Relaxed surfaces of SiCu2Zn3S6 (C2)

Miller indices refer to the conventional cell with roughly a = 5.3 Å, b = 16.0 Å, c = 5.3 Å, beta = 90.1°. A slab's termination, or an adsorbate's site, needn't be the most stable one. Unless it was free, the lattice is the bulk crystal's, which may come from another functional.

A (001) slab with CO added as an adsorbate (1 C, 16 Cu, 1 O, 48 S, 8 Si and 24 Zn atoms), relaxed in r2SCAN with the first 54 atoms held:
98
Lattice="10.5704 0 0 0 15.7688 0 0 0 24.7868" pbc="T T F"
Cu 0.066 2.557 6.819
Cu 5.351 2.557 6.819
S 1.47 4.11 6.879
S 6.755 4.11 6.879
Cu 5.282 7.896 6.886
Cu 10.567 7.896 6.886
Zn 5.233 13.197 6.917
Zn 10.518 13.197 6.917
S 3.783 11.672 6.995
S 9.068 11.672 6.995
S 3.951 1.025 7.228
S 9.236 1.025 7.228
S 3.674 6.557 7.151
S 8.959 6.557 7.151
S 1.595 9.24 7.192
S 6.88 9.24 7.192
S 1.388 14.743 7.259
S 6.673 14.743 7.259
Zn 0 5.17 8.299
Zn 5.285 5.17 8.299
Zn 2.59 2.743 8.356
Zn 7.875 2.743 8.356
Si 2.662 7.885 8.488
Si 7.947 7.885 8.488
Zn 5.256 10.44 8.462
Zn 10.541 10.44 8.462
Zn 2.677 13.081 8.537
Zn 7.962 13.081 8.537
Si 0.018 0.103 8.578
Si 5.303 0.103 8.578
S 1.33 6.674 9.726
S 6.615 6.674 9.726
S 1.29 1.281 9.805
S 6.576 1.281 9.805
S 4.008 3.913 9.803
S 9.293 3.913 9.803
S 3.88 9.099 9.798
S 9.165 9.099 9.798
S 1.288 11.814 9.835
S 6.573 11.814 9.835
S 4.071 14.537 9.799
S 9.356 14.537 9.799
Zn 2.622 5.229 11.034
Zn 7.907 5.229 11.034
Cu 2.642 0.005 11.141
Cu 7.928 0.005 11.141
Cu 0.001 7.89 11.146
Cu 5.286 7.89 11.146
Cu 2.643 10.489 11.128
Cu 7.928 10.489 11.128
Cu 0 2.604 11.159
Cu 5.285 2.604 11.159
Zn 0.021 13.114 11.253
Zn 5.306 13.114 11.253
S 4.037 1.232 12.468
S 9.353 1.206 12.496
S 1.354 3.931 12.453
S 6.649 3.922 12.455
S 3.858 6.652 12.491
S 9.144 6.653 12.492
S 1.352 9.167 12.484
S 6.639 9.162 12.486
S 3.928 11.788 12.481
S 9.196 11.807 12.486
S 1.323 14.541 12.54
S 6.571 14.572 12.576
Zn 5.254 5.189 13.748
Si 2.624 7.987 13.712
Si 7.91 7.984 13.714
Si 5.218 0.022 13.796
Zn 7.962 2.536 13.83
Zn 2.682 2.553 13.811
Zn 10.535 5.192 13.75
Si 0.019 15.762 13.788
Zn 0.04 10.626 13.926
Zn 5.345 10.629 13.937
Zn 2.651 13.058 13.96
Zn 7.914 13.068 13.989
S 6.553 6.841 15.033
S 1.252 6.859 15.029
S 1.188 1.251 15.056
S 6.319 1.35 15.096
S 3.979 8.91 15.061
S 9.252 8.923 15.064
S 4.142 14.518 15.107
S 9.549 14.454 15.131
S 4.144 3.785 15.289
S 9.45 3.762 15.289
Cu 7.927 0.011 15.376
Zn 2.691 5.309 15.356
Zn 7.992 5.286 15.355
S 1.177 11.997 15.393
S 6.445 12.012 15.414
Cu 2.582 10.445 15.464
Cu 7.845 10.453 15.464
Cu 2.331 15.379 16.089
C 1.749 14.681 17.662
O 1.379 14.272 18.652

A (001) slab (16 Cu, 48 S, 8 Si and 24 Zn atoms), relaxed in r2SCAN with the first 54 atoms held:
96
Lattice="10.5704 0 0 0 15.7688 0 0 0 24.7868" pbc="T T F"
Cu 0.066 2.557 6.819
Cu 5.351 2.557 6.819
S 1.47 4.11 6.879
S 6.755 4.11 6.879
Cu 5.282 7.896 6.886
Cu 10.567 7.896 6.886
Zn 5.233 13.197 6.917
Zn 10.518 13.197 6.917
S 3.783 11.672 6.995
S 9.068 11.672 6.995
S 3.951 1.025 7.228
S 9.236 1.025 7.228
S 3.674 6.557 7.151
S 8.959 6.557 7.151
S 1.595 9.24 7.192
S 6.88 9.24 7.192
S 1.388 14.743 7.259
S 6.673 14.743 7.259
Zn 0 5.17 8.299
Zn 5.285 5.17 8.299
Zn 2.59 2.743 8.356
Zn 7.875 2.743 8.356
Si 2.662 7.885 8.488
Si 7.947 7.885 8.488
Zn 5.256 10.44 8.462
Zn 10.541 10.44 8.462
Zn 2.677 13.081 8.537
Zn 7.962 13.081 8.537
Si 0.018 0.103 8.578
Si 5.303 0.103 8.578
S 1.33 6.674 9.726
S 6.615 6.674 9.726
S 1.29 1.281 9.805
S 6.576 1.281 9.805
S 4.008 3.913 9.803
S 9.293 3.913 9.803
S 3.88 9.099 9.798
S 9.165 9.099 9.798
S 1.288 11.814 9.835
S 6.573 11.814 9.835
S 4.071 14.537 9.799
S 9.356 14.537 9.799
Zn 2.622 5.229 11.034
Zn 7.907 5.229 11.034
Cu 2.642 0.005 11.141
Cu 7.928 0.005 11.141
Cu 0.001 7.89 11.146
Cu 5.286 7.89 11.146
Cu 2.643 10.489 11.128
Cu 7.928 10.489 11.128
Cu 0 2.604 11.159
Cu 5.285 2.604 11.159
Zn 0.021 13.114 11.253
Zn 5.306 13.114 11.253
S 4.049 1.215 12.489
S 9.335 1.213 12.488
S 1.355 3.929 12.452
S 6.641 3.929 12.451
S 3.857 6.652 12.488
S 9.142 6.652 12.488
S 1.353 9.165 12.481
S 6.638 9.165 12.481
S 3.92 11.798 12.483
S 9.205 11.798 12.483
S 1.313 14.558 12.56
S 6.598 14.559 12.562
Zn 5.249 5.193 13.748
Zn 10.534 5.194 13.75
Si 2.623 7.986 13.71
Si 7.908 7.985 13.71
Si 5.267 0.002 13.8
Si 10.552 -0.001 13.799
Zn 2.671 2.555 13.825
Zn 7.959 2.554 13.824
Zn 0.052 10.626 13.929
Zn 5.338 10.625 13.929
Zn 2.644 13.055 13.988
Zn 7.928 13.053 13.989
S 1.254 6.857 15.028
S 6.539 6.855 15.027
S 1.051 1.353 15.095
S 6.336 1.356 15.094
S 3.976 8.91 15.058
S 9.261 8.909 15.058
S 4.256 14.442 15.138
S 9.541 14.441 15.137
S 4.146 3.786 15.291
S 9.432 3.785 15.291
Cu 2.64 0 15.41
Cu 7.932 0.01 15.4
Zn 2.695 5.311 15.368
Zn 7.98 5.31 15.368
S 1.172 11.992 15.406
S 6.456 11.991 15.407
Cu 2.573 10.437 15.466
Cu 7.858 10.436 15.467

A (001) slab (16 Cu, 48 S, 8 Si and 24 Zn atoms), relaxed in HSE06+D4 with the first 54 atoms held:
96
Lattice="10.5704 0 0 0 15.7688 0 0 0 24.7868" pbc="T T F"
Cu 0.066 2.557 6.819
Cu 5.351 2.557 6.819
S 1.47 4.11 6.879
S 6.755 4.11 6.879
Cu 5.282 7.896 6.886
Cu 10.567 7.896 6.886
Zn 5.233 13.197 6.917
Zn 10.518 13.197 6.917
S 3.783 11.672 6.995
S 9.068 11.672 6.995
S 3.951 1.025 7.228
S 9.236 1.025 7.228
S 3.674 6.557 7.151
S 8.959 6.557 7.151
S 1.595 9.24 7.192
S 6.88 9.24 7.192
S 1.388 14.743 7.259
S 6.673 14.743 7.259
Zn 0 5.17 8.299
Zn 5.285 5.17 8.299
Zn 2.59 2.743 8.356
Zn 7.875 2.743 8.356
Si 2.662 7.885 8.488
Si 7.947 7.885 8.488
Zn 5.256 10.44 8.462
Zn 10.541 10.44 8.462
Zn 2.677 13.081 8.537
Zn 7.962 13.081 8.537
Si 0.018 0.103 8.578
Si 5.303 0.103 8.578
S 1.33 6.674 9.726
S 6.615 6.674 9.726
S 1.29 1.281 9.805
S 6.576 1.281 9.805
S 4.008 3.913 9.803
S 9.293 3.913 9.803
S 3.88 9.099 9.798
S 9.165 9.099 9.798
S 1.288 11.814 9.835
S 6.573 11.814 9.835
S 4.071 14.537 9.799
S 9.356 14.537 9.799
Zn 2.622 5.229 11.034
Zn 7.907 5.229 11.034
Cu 2.642 0.005 11.141
Cu 7.928 0.005 11.141
Cu 0.001 7.89 11.146
Cu 5.286 7.89 11.146
Cu 2.643 10.489 11.128
Cu 7.928 10.489 11.128
Cu 0 2.604 11.159
Cu 5.285 2.604 11.159
Zn 0.021 13.114 11.253
Zn 5.306 13.114 11.253
S 1.363 3.936 12.447
S 6.648 3.936 12.447
S 4.055 1.201 12.49
S 9.34 1.201 12.49
S 3.841 6.651 12.482
S 9.126 6.651 12.482
S 1.358 9.16 12.485
S 6.644 9.16 12.485
S 3.923 11.799 12.476
S 9.208 11.799 12.476
S 1.306 14.561 12.556
S 6.591 14.561 12.556
Zn 5.249 5.201 13.723
Zn 10.534 5.201 13.723
Si 2.622 7.979 13.693
Si 7.907 7.979 13.693
Zn 2.673 2.551 13.799
Zn 7.959 2.551 13.799
Si 5.269 15.765 13.781
Si 10.554 15.765 13.781
Zn 0.053 10.621 13.904
Zn 5.338 10.621 13.904
Zn 2.643 13.059 13.96
Zn 7.928 13.059 13.96
S 1.256 6.865 14.999
S 6.541 6.865 14.999
S 3.987 8.882 15.024
S 9.272 8.882 15.024
S 1.043 1.35 15.062
S 6.328 1.35 15.062
S 4.27 14.433 15.103
S 9.556 14.433 15.103
S 4.151 3.783 15.261
S 9.437 3.783 15.261
Zn 2.7 5.317 15.364
Zn 7.986 5.317 15.364
S 1.177 11.987 15.375
S 6.462 11.987 15.375
Cu 2.645 15.764 15.419
Cu 7.93 15.764 15.419
Cu 2.592 10.426 15.481
Cu 7.877 10.426 15.481

A (001) slab with CO added as an adsorbate (1 C, 16 Cu, 1 O, 48 S, 8 Si and 24 Zn atoms), relaxed in HSE06+D4 with the first 54 atoms held:
98
Lattice="10.5704 0 0 0 15.7688 0 0 0 24.7868" pbc="T T F"
Cu 0.066 2.557 6.819
Cu 5.351 2.557 6.819
S 1.47 4.11 6.879
S 6.755 4.11 6.879
Cu 5.282 7.896 6.886
Cu 10.567 7.896 6.886
Zn 5.233 13.197 6.917
Zn 10.518 13.197 6.917
S 3.783 11.672 6.995
S 9.068 11.672 6.995
S 3.951 1.025 7.228
S 9.236 1.025 7.228
S 3.674 6.557 7.151
S 8.959 6.557 7.151
S 1.595 9.24 7.192
S 6.88 9.24 7.192
S 1.388 14.743 7.259
S 6.673 14.743 7.259
Zn 0 5.17 8.299
Zn 5.285 5.17 8.299
Zn 2.59 2.743 8.356
Zn 7.875 2.743 8.356
Si 2.662 7.885 8.488
Si 7.947 7.885 8.488
Zn 5.256 10.44 8.462
Zn 10.541 10.44 8.462
Zn 2.677 13.081 8.537
Zn 7.962 13.081 8.537
Si 0.018 0.103 8.578
Si 5.303 0.103 8.578
S 1.33 6.674 9.726
S 6.615 6.674 9.726
S 1.29 1.281 9.805
S 6.576 1.281 9.805
S 4.008 3.913 9.803
S 9.293 3.913 9.803
S 3.88 9.099 9.798
S 9.165 9.099 9.798
S 1.288 11.814 9.835
S 6.573 11.814 9.835
S 4.071 14.537 9.799
S 9.356 14.537 9.799
Zn 2.622 5.229 11.034
Zn 7.907 5.229 11.034
Cu 2.642 0.005 11.141
Cu 7.928 0.005 11.141
Cu 0.001 7.89 11.146
Cu 5.286 7.89 11.146
Cu 2.643 10.489 11.128
Cu 7.928 10.489 11.128
Cu 0 2.604 11.159
Cu 5.285 2.604 11.159
Zn 0.021 13.114 11.253
Zn 5.306 13.114 11.253
S 4.043 1.219 12.47
S 9.356 1.194 12.496
S 1.365 3.935 12.45
S 6.654 3.932 12.451
S 3.842 6.651 12.484
S 9.128 6.651 12.484
S 1.357 9.163 12.487
S 6.646 9.157 12.489
S 3.931 11.789 12.473
S 9.196 11.812 12.479
S 1.314 14.545 12.536
S 6.564 14.576 12.572
Zn 5.25 5.197 13.725
Zn 10.531 5.194 13.72
Si 2.62 7.978 13.694
Si 7.909 7.976 13.697
Si 5.223 0.021 13.782
Zn 2.686 2.544 13.793
Zn 7.962 2.536 13.801
Si 0.019 15.76 13.772
Zn 0.041 10.627 13.897
Zn 5.344 10.624 13.908
Zn 2.657 13.069 13.931
Zn 7.911 13.076 13.961
S 1.168 1.262 15.029
S 1.249 6.864 14.997
S 6.551 6.853 15.004
S 3.984 8.884 15.025
S 9.265 8.898 15.026
S 6.314 1.355 15.063
S 9.56 14.45 15.1
S 4.172 14.506 15.082
S 4.15 3.786 15.263
S 9.45 3.763 15.259
Cu 7.928 0.01 15.398
Zn 2.685 5.306 15.352
Zn 7.988 5.29 15.351
S 1.18 11.997 15.355
S 6.448 12.005 15.382
Cu 2.595 10.437 15.468
Cu 7.863 10.442 15.47
Cu 2.336 15.373 16.025
C 1.649 14.584 17.56
O 1.213 14.139 18.496
